Relaxed structures from a DFT study of these cases:
- tricarbonyl(2,3-dimethylbutadiene)ruthenium adsorbed on a full inhibitor layer of trimethoxy(propyl)silane (bound by Si(nPr)(OMe)3 → SiC5H13O2* + CH3O*; 1.7 per nm²) on bare TiN(100)
- the reaction Ru(dmbd)(CO)3 → Ru(dmbd)(CO)2* + CO* (Ru(dmbd)(CO)3 = tricarbonyl(2,3-dimethylbutadiene)ruthenium) at a full inhibitor layer of trimethoxy(propyl)silane (bound by Si(nPr)(OMe)3 → SiC5H13O2* + CH3O*; 1.7 per nm²) on bare TiN(100)
- the reaction [CH3O]* + Ru(dmbd)(CO)3 → [CH3O]Ru(dmbd)(CO)2* + CO (Ru(dmbd)(CO)3 = tricarbonyl(2,3-dimethylbutadiene)ruthenium) at a full inhibitor layer of trimethoxy(propyl)silane (bound by Si(nPr)(OMe)3 → SiC5H13O2* + CH3O*; 1.7 per nm²) on bare TiN(100)
- tricarbonyl(2,3-dimethylbutadiene)ruthenium adsorbed on a full inhibitor layer of trimethoxy(propyl)silane (bound by Si(nPr)(OMe)3 → SiC5H13O2* + CH3O*; 1.7 per nm²), less one molecule per cell, on bare TiN(100)
- the reaction Ru(dmbd)(CO)3 → Ru(CO)3* + dmbd* (Ru(dmbd)(CO)3 = tricarbonyl(2,3-dimethylbutadiene)ruthenium) at a full inhibitor layer of trimethoxy(propyl)silane (bound by Si(nPr)(OMe)3 → SiC5H13O2* + CH3O*; 1.7 per nm²), less one molecule per cell, on bare TiN(100)
- the reaction [CH3O]* + Ru(dmbd)(CO)3 → [CH3O]Ru(dmbd)(CO)2* + CO (Ru(dmbd)(CO)3 = tricarbonyl(2,3-dimethylbutadiene)ruthenium) at a full inhibitor layer of trimethoxy(propyl)silane (bound by Si(nPr)(OMe)3 → SiC5H13O2* + CH3O*; 1.7 per nm²), less one molecule per cell, on bare TiN(100)

They can include metastable forms and reference structures, such as a clean host or a free molecule. Learned potentials proposed many of the starting structures, and made any amorphous part.

A slab (C27H58N80O12RuSi3Ti80), relaxed in r2SCAN+rVV10 with the first 80 atoms held:
261
Lattice="13.3585 0 0 0 13.3585 0 0 0 30" pbc="T T F"
N 0 0 6
N 6.679 0 6
Ti 4.676 0.668 6
Ti 11.355 0.668 6
N 2.672 1.336 6
N 9.351 1.336 6
Ti 0.668 2.004 6
Ti 7.347 2.004 6
N 5.343 2.672 6
N 12.023 2.672 6
Ti 3.34 3.34 6
Ti 10.019 3.34 6
N 1.336 4.008 6
N 8.015 4.008 6
Ti 6.011 4.676 6
Ti 12.691 4.676 6
N 4.008 5.343 6
N 10.687 5.343 6
Ti 2.004 6.011 6
Ti 8.683 6.011 6
N 0 6.679 6
N 6.679 6.679 6
Ti 4.676 7.347 6
Ti 11.355 7.347 6
N 2.672 8.015 6
N 9.351 8.015 6
Ti 0.668 8.683 6
Ti 7.347 8.683 6
N 5.343 9.351 6
N 12.023 9.351 6
Ti 3.34 10.019 6
Ti 10.019 10.019 6
N 1.336 10.687 6
N 8.015 10.687 6
Ti 6.011 11.355 6
Ti 12.691 11.355 6
N 4.008 12.023 6
N 10.687 12.023 6
Ti 2.004 12.691 6
Ti 8.683 12.691 6
Ti 0 0 8.112
Ti 6.679 0 8.112
N 4.676 0.668 8.112
N 11.355 0.668 8.112
Ti 2.672 1.336 8.112
Ti 9.351 1.336 8.112
N 0.668 2.004 8.112
N 7.347 2.004 8.112
Ti 5.343 2.672 8.112
Ti 12.023 2.672 8.112
N 3.34 3.34 8.112
N 10.019 3.34 8.112
Ti 1.336 4.008 8.112
Ti 8.015 4.008 8.112
N 6.011 4.676 8.112
N 12.691 4.676 8.112
Ti 4.008 5.343 8.112
Ti 10.687 5.343 8.112
N 2.004 6.011 8.112
N 8.683 6.011 8.112
Ti 0 6.679 8.112
Ti 6.679 6.679 8.112
N 4.676 7.347 8.112
N 11.355 7.347 8.112
Ti 2.672 8.015 8.112
Ti 9.351 8.015 8.112
N 0.668 8.683 8.112
N 7.347 8.683 8.112
Ti 5.343 9.351 8.112
Ti 12.023 9.351 8.112
N 3.34 10.019 8.112
N 10.019 10.019 8.112
Ti 1.336 10.687 8.112
Ti 8.015 10.687 8.112
N 6.011 11.355 8.112
N 12.691 11.355 8.112
Ti 4.008 12.023 8.112
Ti 10.687 12.023 8.112
N 2.004 12.691 8.112
N 8.683 12.691 8.112
Ti 3.345 10.002 10.142
N 6.683 0 10.239
Ti 11.344 0.643 10.202
Ti 4.658 0.693 10.23
N 9.347 1.335 10.228
Ti 0.698 1.994 10.198
Ti 7.338 1.995 10.2
N 5.344 2.673 10.243
N 12.036 2.663 10.232
Ti 3.346 3.33 10.22
Ti 10.017 3.332 10.226
N 1.337 4.011 10.23
N 8 4.001 10.233
Ti 5.971 4.67 10.212
Ti 12.69 4.695 10.215
N 10.689 5.348 10.229
Ti 2.025 6.028 10.241
Ti 8.689 6.004 10.22
N 0.007 6.675 10.23
N 6.671 6.677 10.229
Ti 4.654 7.354 10.224
Ti 11.366 7.353 10.198
N 9.353 8.021 10.24
Ti 7.328 8.691 10.227
N 5.333 9.355 10.249
Ti 10.044 10.037 10.208
N 1.341 10.688 10.245
N 8.021 10.687 10.23
Ti 12.67 11.341 10.229
Ti 6.006 11.364 10.237
N 4.005 12.017 10.237
Ti 2.019 12.711 10.203
Ti 8.709 12.688 10.211
N 0.001 13.355 10.229
N 2.67 1.341 10.262
N 4.003 5.344 10.265
N 2.67 8.026 10.254
Ti 0.663 8.669 10.25
N 12.024 9.346 10.25
N 10.691 12.022 10.261
Ti 9.455 1.316 12.216
Ti 12.044 2.682 12.206
Ti 1.353 4.004 12.213
Ti 8.038 4.096 12.209
Ti 10.656 5.244 12.207
Ti 6.662 6.662 12.212
Ti 9.242 8.026 12.219
Ti 1.279 10.714 12.223
Ti 8.044 10.701 12.212
Ti 4.013 12.107 12.211
Ti 13.343 13.353 12.211
N 0.652 2.006 12.341
Ti 5.206 2.714 12.281
N 3.318 3.34 12.345
N 6.026 4.672 12.319
Ti 0.087 6.634 12.267
N 4.679 7.368 12.324
Ti 2.627 7.918 12.311
Ti 5.485 9.345 12.304
Ti 12.049 9.461 12.295
N 10.011 10.004 12.327
N 1.997 12.691 12.318
N 8.691 12.697 12.326
Ti 6.675 13.236 12.264
N 4.673 0.665 12.353
N 11.369 0.682 12.356
N 10.022 3.327 12.398
N 12.684 4.656 12.364
N 2.001 5.995 12.409
N 8.676 6.007 12.399
N 0.657 8.691 12.361
N 7.359 8.682 12.413
N 6.017 11.352 12.387
N 12.709 11.367 12.394
Ti 2.623 1.308 12.511
Ti 4.013 5.377 12.48
Ti 10.68 12.015 12.514
N 7.393 2.021 12.655
N 11.296 7.306 12.656
N 3.309 10.118 12.798
Si 7.074 1.853 14.307
Si 11.612 7.375 14.32
O 2.576 1.334 14.416
O 4.199 5.425 14.402
Si 3.504 9.76 14.436
O 10.579 11.958 14.413
O 6.8 0.211 14.5
O 5.623 2.612 14.532
O 13.129 6.691 14.537
H 9.756 0.986 14.587
H 5.724 6.801 14.636
O 2.701 8.311 14.56
O 11.796 9.003 14.559
O 5.142 9.462 14.568
H 1.947 12.489 14.797
H 8.546 7.263 14.889
H 9.427 10.324 14.922
H 0.963 11.036 14.886
H 4.802 0.021 15.041
H 1.977 3.22 15.004
H 12.731 4.697 15.012
H 6.153 5.111 15.004
H 8.588 11.901 14.966
H 0.717 1.966 15.07
H 11.113 2.999 15.122
H 8.687 3.446 15.107
H 1.067 5.216 15.082
C 5.336 5.849 15.056
H 5.818 11.916 15.148
C 1.794 2.149 15.216
C 9.551 11.397 15.156
C 0.041 5.512 15.298
H 10.341 5.538 15.306
C 5.787 12.99 15.322
H 7.001 9.47 15.416
C 9.599 1.526 15.534
C 8.378 2.458 15.483
H 2.722 6.517 15.522
C 1.663 11.666 15.457
H 4.181 3.585 15.581
C 10.486 6.594 15.583
H 12.144 10.693 15.633
C 5.961 9.346 15.724
C 4.92 2.81 15.76
C 9.122 7.245 15.824
C 2.556 7.563 15.765
C 12.242 9.617 15.767
C 2.919 10.862 15.824
H 11.731 1.544 15.921
C 10.892 2.242 15.883
H 13.282 9.345 15.966
H 4.422 1.89 16.066
H 5.139 6.048 16.126
H 9.26 8.29 16.121
H 9.404 0.717 16.244
H 1.555 7.718 16.171
H 5.837 8.365 16.184
H 3.703 11.545 16.167
H 9.756 11.476 16.236
H 2.021 1.994 16.283
H 13.301 5.724 16.365
H 0.049 12.795 16.364
H 5.987 13.199 16.378
H 7.988 2.634 16.493
H 5.622 3.14 16.531
H 11.043 6.564 16.531
H 3.299 7.876 16.506
H 5.706 10.116 16.459
H 8.139 5.471 16.581
H 11.62 9.29 16.605
H 2.704 10.207 16.681
C 0.933 12.229 16.667
H 10.818 2.755 16.847
C 8.327 6.502 16.891
H 3.339 5.079 17.104
H 7.361 6.973 17.085
H 1.588 12.902 17.227
H 1.719 4.299 17.328
H 0.61 11.435 17.347
C 2.607 4.693 17.804
H 8.88 6.47 17.834
O 13.105 7.539 18.305
H 5.162 4.526 18.544
H 0.387 3.839 18.704
C 0.617 6.946 18.762
H 4.851 2.825 18.879
C 3.121 4.065 18.99
O 4.375 7.762 19.111
C 4.593 3.846 19.179
C 3.472 7.084 19.313
Ru 1.998 5.894 19.551
C 0.793 4.05 19.687
C 2.16 3.724 19.986
H 4.916 3.983 20.209
H 0.081 3.928 20.495
H 2.588 2.018 21.183
C 2.534 3.105 21.299
C 1.711 6.398 21.375
H 3.497 3.448 21.674
H 1.775 3.315 22.051
O 1.535 6.664 22.476

A slab (C27H58N80O12RuSi3Ti80), relaxed in r2SCAN+rVV10 with the first 80 atoms held:
261
Lattice="13.3585 0 0 0 13.3585 0 0 0 30" pbc="T T F"
N 0 0 6
N 6.679 0 6
Ti 4.676 0.668 6
Ti 11.355 0.668 6
N 2.672 1.336 6
N 9.351 1.336 6
Ti 0.668 2.004 6
Ti 7.347 2.004 6
N 5.343 2.672 6
N 12.023 2.672 6
Ti 3.34 3.34 6
Ti 10.019 3.34 6
N 1.336 4.008 6
N 8.015 4.008 6
Ti 6.011 4.676 6
Ti 12.691 4.676 6
N 4.008 5.343 6
N 10.687 5.343 6
Ti 2.004 6.011 6
Ti 8.683 6.011 6
N 0 6.679 6
N 6.679 6.679 6
Ti 4.676 7.347 6
Ti 11.355 7.347 6
N 2.672 8.015 6
N 9.351 8.015 6
Ti 0.668 8.683 6
Ti 7.347 8.683 6
N 5.343 9.351 6
N 12.023 9.351 6
Ti 3.34 10.019 6
Ti 10.019 10.019 6
N 1.336 10.687 6
N 8.015 10.687 6
Ti 6.011 11.355 6
Ti 12.691 11.355 6
N 4.008 12.023 6
N 10.687 12.023 6
Ti 2.004 12.691 6
Ti 8.683 12.691 6
Ti 0 0 8.112
Ti 6.679 0 8.112
N 4.676 0.668 8.112
N 11.355 0.668 8.112
Ti 2.672 1.336 8.112
Ti 9.351 1.336 8.112
N 0.668 2.004 8.112
N 7.347 2.004 8.112
Ti 5.343 2.672 8.112
Ti 12.023 2.672 8.112
N 3.34 3.34 8.112
N 10.019 3.34 8.112
Ti 1.336 4.008 8.112
Ti 8.015 4.008 8.112
N 6.011 4.676 8.112
N 12.691 4.676 8.112
Ti 4.008 5.343 8.112
Ti 10.687 5.343 8.112
N 2.004 6.011 8.112
N 8.683 6.011 8.112
Ti 0 6.679 8.112
Ti 6.679 6.679 8.112
N 4.676 7.347 8.112
N 11.355 7.347 8.112
Ti 2.672 8.015 8.112
Ti 9.351 8.015 8.112
N 0.668 8.683 8.112
N 7.347 8.683 8.112
Ti 5.343 9.351 8.112
Ti 12.023 9.351 8.112
N 3.34 10.019 8.112
N 10.019 10.019 8.112
Ti 1.336 10.687 8.112
Ti 8.015 10.687 8.112
N 6.011 11.355 8.112
N 12.691 11.355 8.112
Ti 4.008 12.023 8.112
Ti 10.687 12.023 8.112
N 2.004 12.691 8.112
N 8.683 12.691 8.112
Ti 3.345 10.002 10.139
N 6.683 0.001 10.24
Ti 11.344 0.643 10.202
Ti 4.658 0.692 10.23
N 9.347 1.335 10.229
Ti 0.698 1.994 10.199
Ti 7.338 1.995 10.2
N 5.344 2.672 10.243
N 12.036 2.663 10.233
Ti 3.347 3.33 10.22
Ti 10.017 3.332 10.226
N 1.337 4.01 10.23
N 8 4.001 10.234
Ti 5.972 4.669 10.212
Ti 12.689 4.695 10.215
N 10.689 5.348 10.229
Ti 2.025 6.028 10.24
Ti 8.689 6.004 10.22
N 0.008 6.675 10.228
N 6.671 6.677 10.229
Ti 4.654 7.354 10.223
Ti 11.365 7.353 10.2
N 9.352 8.021 10.24
Ti 0.663 8.669 10.25
Ti 7.328 8.692 10.227
N 5.333 9.355 10.248
Ti 10.044 10.037 10.208
N 1.341 10.688 10.245
N 8.021 10.688 10.23
Ti 12.67 11.341 10.23
Ti 6.006 11.364 10.238
N 4.005 12.016 10.237
Ti 2.019 12.709 10.203
Ti 8.708 12.689 10.211
N 0.001 13.355 10.229
N 2.67 1.34 10.262
N 4.003 5.344 10.264
N 2.67 8.026 10.254
N 12.024 9.346 10.25
N 10.691 12.022 10.261
Ti 9.454 1.317 12.217
Ti 12.045 2.682 12.207
Ti 1.353 4.003 12.213
Ti 8.038 4.096 12.209
Ti 10.656 5.244 12.208
Ti 6.662 6.661 12.211
Ti 9.242 8.026 12.219
Ti 1.281 10.712 12.225
Ti 8.044 10.702 12.212
Ti 4.013 12.105 12.213
Ti 13.343 13.353 12.211
N 0.652 2.006 12.343
Ti 5.207 2.715 12.282
N 3.318 3.34 12.344
N 6.026 4.671 12.317
Ti 0.088 6.636 12.264
N 4.679 7.369 12.322
Ti 2.628 7.918 12.311
Ti 5.485 9.345 12.303
Ti 12.049 9.463 12.294
N 10.011 10.005 12.328
N 1.997 12.689 12.316
N 8.69 12.698 12.328
Ti 6.674 13.237 12.267
N 4.673 0.664 12.353
N 11.369 0.683 12.357
N 10.022 3.327 12.399
N 12.684 4.657 12.364
N 2.001 5.995 12.407
N 8.677 6.008 12.4
N 0.658 8.691 12.362
N 7.359 8.682 12.411
N 6.016 11.352 12.389
N 12.71 11.368 12.394
Ti 2.625 1.305 12.506
Ti 4.013 5.377 12.479
Ti 10.679 12.016 12.515
N 7.391 2.023 12.66
N 11.296 7.309 12.653
N 3.306 10.114 12.808
Si 7.071 1.858 14.314
Si 11.617 7.376 14.316
O 2.591 1.314 14.411
O 4.203 5.428 14.395
Si 3.51 9.751 14.444
O 10.581 11.958 14.414
O 6.795 0.216 14.505
O 5.622 2.622 14.542
O 13.142 6.704 14.521
H 9.775 0.999 14.611
H 5.731 6.801 14.623
O 2.708 8.304 14.582
O 11.795 9.003 14.566
O 5.151 9.455 14.563
H 1.948 12.466 14.784
H 8.562 7.258 14.896
H 9.432 10.326 14.934
H 0.966 11.015 14.921
H 4.795 0.029 15.04
H 1.887 3.157 15.019
H 12.752 4.712 15.012
H 6.158 5.11 14.991
H 1.091 5.228 15.024
C 5.343 5.85 15.046
H 8.589 11.901 14.961
H 0.712 1.827 15.116
H 8.69 3.448 15.105
C 1.78 2.076 15.233
H 11.128 2.999 15.175
C 9.553 11.401 15.159
H 5.812 11.926 15.165
C 0.072 5.527 15.274
H 10.355 5.53 15.3
C 5.779 13.002 15.328
H 7.012 9.637 15.391
C 8.377 2.464 15.488
C 1.675 11.657 15.465
C 9.597 1.532 15.558
H 4.172 3.599 15.581
H 2.785 6.515 15.562
C 10.503 6.584 15.581
C 5.997 9.376 15.7
H 12.148 10.678 15.663
C 4.906 2.82 15.765
C 9.141 7.237 15.829
C 2.588 7.56 15.795
C 12.244 9.601 15.782
C 2.936 10.86 15.831
C 10.88 2.253 15.939
H 11.719 1.558 16.018
H 13.284 9.324 15.976
H 4.402 1.9 16.058
H 5.148 6.047 16.115
H 9.281 8.281 16.129
H 5.997 8.361 16.101
H 1.585 7.692 16.203
H 9.753 11.489 16.239
H 3.719 11.55 16.16
H 9.389 0.721 16.262
H 2.044 1.934 16.291
H 0.008 5.742 16.342
H 0.074 12.8 16.385
H 5.975 13.219 16.384
H 7.982 2.651 16.493
H 5.598 3.145 16.549
H 11.064 6.547 16.527
H 3.322 7.9 16.533
H 5.667 10.069 16.479
H 8.16 5.46 16.584
H 11.623 9.264 16.617
H 2.727 10.214 16.695
C 0.97 12.246 16.678
H 10.773 2.781 16.891
H 2.174 4.604 16.933
C 8.349 6.49 16.896
H 7.383 6.96 17.094
H 1.638 12.939 17.198
H 0.42 3.731 17.29
H 0.673 11.469 17.389
H 3.672 5.193 17.768
H 8.904 6.456 17.838
C 2.744 4.637 17.852
C 0.367 3.464 18.339
O 13.255 7.438 18.406
H 12.756 3.088 18.647
C 2.767 3.49 18.721
H 4.45 2.186 18.761
C 0.46 6.536 18.841
C 1.51 2.872 18.98
H 1.518 0.774 19.338
C 4.044 3.017 19.347
H 4.789 3.813 19.344
Ru 1.378 5.016 19.54
C 1.356 1.699 19.9
H 0.344 1.659 20.302
H 3.915 2.668 20.371
C 2.722 5.936 20.539
H 2.059 1.713 20.732
C 0.274 4.709 21.071
O 3.565 6.476 21.097
O 12.954 4.485 21.966

A slab (C27H58N80O12RuSi3Ti80), relaxed in r2SCAN+rVV10 with the first 80 atoms held:
261
Lattice="13.3585 0 0 0 13.3585 0 0 0 30" pbc="T T F"
N 0 0 6
N 6.679 0 6
Ti 4.676 0.668 6
Ti 11.355 0.668 6
N 2.672 1.336 6
N 9.351 1.336 6
Ti 0.668 2.004 6
Ti 7.347 2.004 6
N 5.343 2.672 6
N 12.023 2.672 6
Ti 3.34 3.34 6
Ti 10.019 3.34 6
N 1.336 4.008 6
N 8.015 4.008 6
Ti 6.011 4.676 6
Ti 12.691 4.676 6
N 4.008 5.343 6
N 10.687 5.343 6
Ti 2.004 6.011 6
Ti 8.683 6.011 6
N 0 6.679 6
N 6.679 6.679 6
Ti 4.676 7.347 6
Ti 11.355 7.347 6
N 2.672 8.015 6
N 9.351 8.015 6
Ti 0.668 8.683 6
Ti 7.347 8.683 6
N 5.343 9.351 6
N 12.023 9.351 6
Ti 3.34 10.019 6
Ti 10.019 10.019 6
N 1.336 10.687 6
N 8.015 10.687 6
Ti 6.011 11.355 6
Ti 12.691 11.355 6
N 4.008 12.023 6
N 10.687 12.023 6
Ti 2.004 12.691 6
Ti 8.683 12.691 6
Ti 0 0 8.112
Ti 6.679 0 8.112
N 4.676 0.668 8.112
N 11.355 0.668 8.112
Ti 2.672 1.336 8.112
Ti 9.351 1.336 8.112
N 0.668 2.004 8.112
N 7.347 2.004 8.112
Ti 5.343 2.672 8.112
Ti 12.023 2.672 8.112
N 3.34 3.34 8.112
N 10.019 3.34 8.112
Ti 1.336 4.008 8.112
Ti 8.015 4.008 8.112
N 6.011 4.676 8.112
N 12.691 4.676 8.112
Ti 4.008 5.343 8.112
Ti 10.687 5.343 8.112
N 2.004 6.011 8.112
N 8.683 6.011 8.112
Ti 0 6.679 8.112
Ti 6.679 6.679 8.112
N 4.676 7.347 8.112
N 11.355 7.347 8.112
Ti 2.672 8.015 8.112
Ti 9.351 8.015 8.112
N 0.668 8.683 8.112
N 7.347 8.683 8.112
Ti 5.343 9.351 8.112
Ti 12.023 9.351 8.112
N 3.34 10.019 8.112
N 10.019 10.019 8.112
Ti 1.336 10.687 8.112
Ti 8.015 10.687 8.112
N 6.011 11.355 8.112
N 12.691 11.355 8.112
Ti 4.008 12.023 8.112
Ti 10.687 12.023 8.112
N 2.004 12.691 8.112
N 8.683 12.691 8.112
Ti 3.345 10.002 10.139
N 6.682 0.004 10.239
Ti 11.348 0.644 10.203
Ti 4.66 0.692 10.232
N 9.344 1.336 10.237
Ti 0.695 1.993 10.198
Ti 7.337 1.995 10.158
N 12.035 2.664 10.231
Ti 3.349 3.327 10.219
Ti 10.017 3.335 10.229
N 1.338 4.01 10.229
N 8 3.997 10.244
Ti 5.975 4.666 10.214
Ti 12.69 4.694 10.223
N 10.69 5.348 10.231
Ti 2.025 6.027 10.238
Ti 8.69 6.001 10.223
N 0.009 6.675 10.228
N 6.672 6.675 10.231
Ti 4.655 7.351 10.223
Ti 11.366 7.352 10.196
N 9.352 8.018 10.239
Ti 7.329 8.69 10.226
N 12.024 9.347 10.242
N 5.334 9.354 10.242
Ti 10.044 10.035 10.208
N 1.342 10.689 10.248
N 8.02 10.687 10.228
Ti 12.671 11.345 10.228
Ti 6.004 11.366 10.234
N 4.003 12.018 10.238
Ti 2.017 12.711 10.209
Ti 8.703 12.688 10.208
N 0.002 13.355 10.235
N 2.67 1.339 10.266
N 5.348 2.671 10.253
N 4.005 5.343 10.262
N 2.672 8.026 10.255
Ti 0.663 8.669 10.25
N 10.689 12.024 10.259
Ti 9.441 1.32 12.219
Ti 12.036 2.68 12.208
Ti 1.354 4.002 12.214
Ti 8.041 4.085 12.226
Ti 10.659 5.247 12.213
Ti 6.663 6.655 12.212
Ti 9.242 8.021 12.218
Ti 1.283 10.712 12.223
Ti 8.044 10.701 12.21
Ti 4.008 12.108 12.214
Ti 13.347 13.353 12.225
N 0.651 2.005 12.329
Ti 5.216 2.717 12.296
N 3.329 3.34 12.328
N 6.025 4.668 12.325
Ti 0.093 6.634 12.264
N 4.681 7.366 12.323
Ti 2.635 7.919 12.309
Ti 5.481 9.349 12.293
Ti 12.042 9.469 12.282
N 10.011 10.005 12.321
N 8.682 12.699 12.325
Ti 6.67 13.232 12.272
N 4.673 0.667 12.351
N 11.361 0.682 12.355
N 10.026 3.328 12.404
N 12.688 4.658 12.376
N 2.003 5.995 12.401
N 8.677 6.005 12.404
N 0.66 8.694 12.363
N 7.357 8.68 12.407
N 6.014 11.352 12.375
N 12.709 11.367 12.395
N 1.997 12.69 12.358
Ti 2.627 1.306 12.52
Ti 4.012 5.376 12.48
Ti 10.671 12.026 12.5
N 11.301 7.317 12.656
N 7.424 2.029 12.76
N 3.308 10.105 12.803
Si 11.661 7.429 14.307
O 2.577 1.473 14.416
Si 7.048 1.779 14.388
O 4.157 5.411 14.396
Si 3.533 9.769 14.444
O 10.558 11.972 14.397
O 6.696 0.139 14.465
O 13.182 6.761 14.525
O 11.842 9.064 14.531
O 5.179 9.48 14.524
O 5.631 2.614 14.601
O 2.754 8.312 14.611
H 2.524 3.519 14.718
H 9.226 10.424 14.72
H 0.955 2.676 14.825
H 12.248 2.728 14.766
H 6.169 5.331 14.848
H 5.458 6.961 14.755
H 8.91 7.956 14.887
H 11.047 1.449 14.955
C 2.03 2.587 15.042
H 5.574 11.908 15.046
H 4.709 0.109 15.068
H 1.069 5.245 15.096
H 10.305 5.622 15.113
C 5.26 5.921 15.058
H 6.919 8.602 15.106
H 12.7 4.846 15.2
H 0.373 9.514 15.219
C 9.554 11.389 15.154
H 8.673 12.044 15.239
H 9.241 3.905 15.33
H 12.306 12.907 15.303
C 5.658 12.967 15.286
C 0.084 5.632 15.357
H 3.073 11.976 15.405
C 11.68 2.143 15.507
C 10.509 6.621 15.524
C 6.168 9.269 15.523
C 12.689 9.658 15.515
H 2.68 6.541 15.621
H 12.444 10.718 15.557
H 9.059 1.523 15.759
C 8.152 2.13 15.832
H 4.349 3.697 15.754
C 9.195 7.372 15.776
C 2.626 7.604 15.843
H 6.649 10.217 15.782
C 2.994 10.95 15.79
C 4.999 2.835 15.866
H 7.618 4.232 15.88
H 8.376 6.661 15.927
C 12.949 0.022 16.042
H 1.919 10.801 15.956
H 4.407 1.964 16.147
H 2.138 2.521 16.133
H 11.068 2.849 16.065
C 8.493 3.601 16.071
H 0.614 13.025 16.08
H 5.115 5.92 16.151
H 9.91 11.17 16.17
C 12.657 1.387 16.35
H 1.677 7.863 16.319
H 5.916 13.086 16.344
H 0.08 5.938 16.406
H 5.74 8.818 16.421
H 11.022 6.44 16.476
H 3.447 7.855 16.521
H 12.522 9.2 16.494
H 5.753 3.037 16.632
H 7.624 1.721 16.705
H 10.136 9.002 16.849
C 9.306 8.305 16.974
H 4.81 10.908 16.976
H 8.401 8.897 17.119
C 3.733 10.837 17.134
C 13.301 1.951 17.489
C 8.99 3.867 17.488
H 0.533 3.985 17.519
H 1.531 0.47 17.61
H 12.139 3.782 17.642
H 9.326 4.899 17.617
H 3.556 9.849 17.572
H 3.532 12.902 17.737
H 9.815 3.201 17.754
C 13.098 3.362 17.945
H 9.483 7.733 17.889
O 9.192 13.107 17.877
C 10.332 13.243 17.898
C 3.319 11.906 18.134
Ru 12.213 0.144 18.15
C 0.845 1.076 18.185
H 8.191 3.683 18.211
H 2.251 11.852 18.35
C 12.721 11.702 18.525
O 13.059 10.622 18.721
H 13.182 3.434 19.03
H 1.251 1.439 19.123
H 3.858 11.8 19.077
C 11.875 0.765 19.916
O 11.732 1.153 20.986
